Relaxed structures: P-6m2 MoP(0001) on Fm-3m Na2O(111)

4 cells of MoP(0001) on 3 of Na2O(111), with [11-20] along [1-21]; the film is strained by +3.6% and +3.6% in the plane and −2.1% along its normal. The learned potential PET-MAD placed the film on the substrate, for up to three pairs of terminations. DFT then relaxed up to 6 Å on each side of the interface, with the rest of the substrate held and the rest of the film rigid, and the same atoms of each slab alone.

The interface (16 Mo, 36 Na, 18 O and 16 P atoms), relaxed in r2SCAN+rVV10:
86
Lattice="0 6.6883 0 -5.7923 -3.3442 0 0 0 44.8" pbc="T T F"
Na -3.856 -0.005 6.968
Na -5.787 3.339 6.968
Na -1.925 3.339 6.968
O -5.787 1.113 7.791
O -1.926 1.113 7.791
O -3.856 4.458 7.791
Na -5.786 -1.116 8.597
Na -3.855 2.228 8.597
Na -1.925 5.572 8.597
Na -1.931 1.112 10.174
Na -3.862 4.456 10.174
Na 0 4.456 10.174
O -5.789 -1.116 10.954
O -3.859 2.228 10.954
O -1.928 5.572 10.954
Na -3.861 0 11.741
Na 0 0 11.741
Na -1.931 3.344 11.741
Na -1.931 -1.115 13.318
Na -3.861 2.229 13.318
Na 0 2.229 13.318
O -3.861 0 14.106
O 0 0 14.106
O -1.931 3.344 14.106
Na -3.861 -2.229 14.894
Na -1.931 1.115 14.894
Na 0 4.459 14.894
Na -3.861 0 16.471
Na 0 0 16.471
Na -1.931 3.344 16.471
O -3.861 -2.229 17.259
O -1.931 1.115 17.259
O 0 4.459 17.259
Na -1.931 -1.115 18.047
Na -3.861 2.229 18.047
Na 0 2.229 18.047
Na -3.86 -2.228 19.636
Na -1.932 1.111 19.637
Na -0.004 4.46 19.637
O -1.932 -1.115 20.413
O -3.863 2.229 20.415
O -0.002 2.23 20.414
Na -5.78 -3.335 21.212
Na -3.876 0.005 21.212
Na -1.933 3.329 21.212
Na -1.926 5.575 22.794
Na -3.863 2.227 22.862
Na -0.004 2.233 22.869
O -3.857 -0.003 23.537
O -0.004 -0.001 23.535
O -1.932 3.351 23.536
Na -1.94 1.03 24.531
Na -3.79 4.496 24.512
Na -0.069 4.507 24.537
P -1.864 5.582 27.041
P -4.729 0.551 27.094
P -1.861 2.275 27.095
P -4.787 3.892 27.097
Mo -5.723 -1.104 28.583
Mo -2.814 0.563 28.579
Mo -5.734 2.231 28.581
Mo -2.829 3.925 28.582
P -4.753 0.565 30.167
P -1.865 2.243 30.168
P -4.762 3.905 30.168
P -1.863 5.583 30.176
Mo -5.723 -1.105 31.707
Mo -2.826 0.569 31.709
Mo -5.723 2.236 31.709
Mo -2.829 3.912 31.709
P -4.758 0.567 33.266
P -1.862 2.239 33.266
P -4.758 3.911 33.266
P -1.862 5.583 33.266
Mo -5.723 -1.104 34.812
Mo -2.827 0.568 34.812
Mo -5.723 2.24 34.812
Mo -2.827 3.912 34.812
P -4.754 0.571 36.447
P -1.858 2.243 36.447
P -4.754 3.915 36.447
P -1.858 5.587 36.447
Mo -5.719 -1.103 37.82
Mo -2.823 0.569 37.82
Mo -5.719 2.241 37.82
Mo -2.823 3.913 37.82

The strained slab of P-6m2 MoP(0001) alone (16 Mo and 16 P atoms), relaxed in r2SCAN+rVV10:
32
Lattice="0 6.6883 0 -5.7923 -3.3442 0 0 0 24" pbc="T T F"
P -4.759 0.569 6.652
P -1.862 2.241 6.653
P -4.759 3.913 6.653
P -1.863 5.585 6.653
Mo -5.723 -1.102 8.133
Mo -2.828 0.57 8.133
Mo -5.723 2.242 8.133
Mo -2.828 3.914 8.133
P -4.76 0.567 9.735
P -1.863 2.24 9.735
P -4.76 3.912 9.735
P -1.863 5.584 9.735
Mo -5.725 -1.104 11.269
Mo -2.829 0.568 11.269
Mo -5.725 2.24 11.269
Mo -2.829 3.912 11.269
P -4.759 0.568 12.828
P -1.863 2.24 12.828
P -4.759 3.912 12.828
P -1.863 5.584 12.828
Mo -5.724 -1.103 14.373
Mo -2.828 0.569 14.373
Mo -5.724 2.241 14.373
Mo -2.828 3.913 14.373
P -4.755 0.572 16.009
P -1.859 2.244 16.009
P -4.755 3.916 16.009
P -1.859 5.588 16.009
Mo -5.72 -1.102 17.382
Mo -2.824 0.57 17.382
Mo -5.72 2.242 17.382
Mo -2.824 3.914 17.382

The interface (16 Mo, 36 Na, 18 O and 16 P atoms), relaxed in r2SCAN+rVV10:
86
Lattice="0 6.6883 0 -5.7923 -3.3442 0 0 0 44.8" pbc="T T F"
Na -3.856 -0.005 7.003
Na -5.787 3.339 7.003
Na -1.925 3.339 7.003
O -5.787 1.113 7.825
O -1.926 1.113 7.825
O -3.856 4.458 7.825
Na -5.786 -1.116 8.631
Na -3.855 2.228 8.631
Na -1.925 5.572 8.631
Na -1.931 1.112 10.208
Na -3.862 4.456 10.208
Na 0 4.456 10.208
O -5.789 -1.116 10.988
O -3.859 2.228 10.988
O -1.928 5.572 10.988
Na -3.861 0 11.776
Na 0 0 11.776
Na -1.931 3.344 11.776
Na -1.931 -1.115 13.352
Na -3.861 2.229 13.352
Na 0 2.229 13.352
O -3.861 0 14.14
O 0 0 14.14
O -1.931 3.344 14.14
Na -3.861 -2.229 14.928
Na -1.931 1.115 14.928
Na 0 4.459 14.928
Na -3.861 0 16.505
Na 0 0 16.505
Na -1.931 3.344 16.505
O -3.861 -2.229 17.293
O -1.931 1.115 17.293
O 0 4.459 17.293
Na -1.931 -1.115 18.081
Na -3.861 2.229 18.081
Na 0 2.229 18.081
Na -3.868 -2.225 19.661
Na -1.925 1.118 19.662
Na 0 4.454 19.661
O -1.932 -1.114 20.448
O -3.863 2.231 20.449
O -0.001 2.23 20.448
Na -3.839 0.015 21.233
Na -1.956 3.36 21.232
Na -0.003 6.661 21.234
Na -0.004 2.231 22.773
Na -1.935 -1.113 22.883
Na -3.863 2.232 22.883
O -3.851 0.01 23.588
O -1.948 3.355 23.59
O -0.005 6.674 23.588
Na -3.944 -2.183 24.397
Na -1.859 1.16 24.397
Na -0.001 4.374 24.393
Mo -2.771 3.824 27.048
Mo -0.019 5.724 27.048
Mo -3.044 0.489 27.051
Mo -0.012 2.231 27.08
P -1.947 -1.112 28.397
P -4.918 0.617 28.412
P -1.955 2.135 28.414
P -4.75 3.937 28.405
Mo -2.933 0.541 30.053
Mo -0.014 2.23 30.053
Mo -2.885 3.891 30.052
Mo -0.016 5.604 30.052
P -4.829 -2.779 31.589
P -1.945 -1.114 31.588
P -4.855 0.564 31.589
P -1.944 2.215 31.59
Mo -2.91 0.558 33.147
Mo -0.014 2.23 33.147
Mo -2.91 3.902 33.147
Mo -0.014 5.574 33.147
P -4.842 -2.786 34.704
P -1.946 -1.113 34.704
P -4.842 0.559 34.704
P -1.946 2.231 34.704
Mo -2.91 0.555 36.273
Mo -0.014 2.227 36.273
Mo -2.91 3.899 36.273
Mo -0.014 5.571 36.273
P -4.84 -2.791 37.784
P -1.944 -1.119 37.784
P -4.84 0.553 37.784
P -1.944 2.225 37.784

The strained slab of P-6m2 MoP(0001) alone (16 Mo and 16 P atoms), relaxed in r2SCAN+rVV10:
32
Lattice="0 6.6883 0 -5.7923 -3.3442 0 0 0 24" pbc="T T F"
Mo -2.911 0.558 6.658
Mo -0.015 2.231 6.658
Mo -2.911 3.903 6.658
Mo -0.015 5.575 6.658
P -4.843 -2.786 8.003
P -1.946 -1.114 8.003
P -4.843 0.558 8.003
P -1.946 2.23 8.003
Mo -2.912 0.558 9.65
Mo -0.016 2.23 9.65
Mo -2.912 3.902 9.65
Mo -0.016 5.574 9.65
P -4.843 -2.788 11.186
P -1.947 -1.115 11.186
P -4.843 0.557 11.186
P -1.947 2.229 11.186
Mo -2.913 0.557 12.744
Mo -0.016 2.229 12.744
Mo -2.913 3.901 12.744
Mo -0.016 5.573 12.744
P -4.844 -2.786 14.302
P -1.948 -1.114 14.302
P -4.844 0.558 14.302
P -1.948 2.23 14.302
Mo -2.912 0.554 15.871
Mo -0.016 2.226 15.871
Mo -2.912 3.899 15.871
Mo -0.016 5.571 15.871
P -4.843 -2.792 17.382
P -1.946 -1.119 17.382
P -4.843 0.553 17.382
P -1.946 2.225 17.382
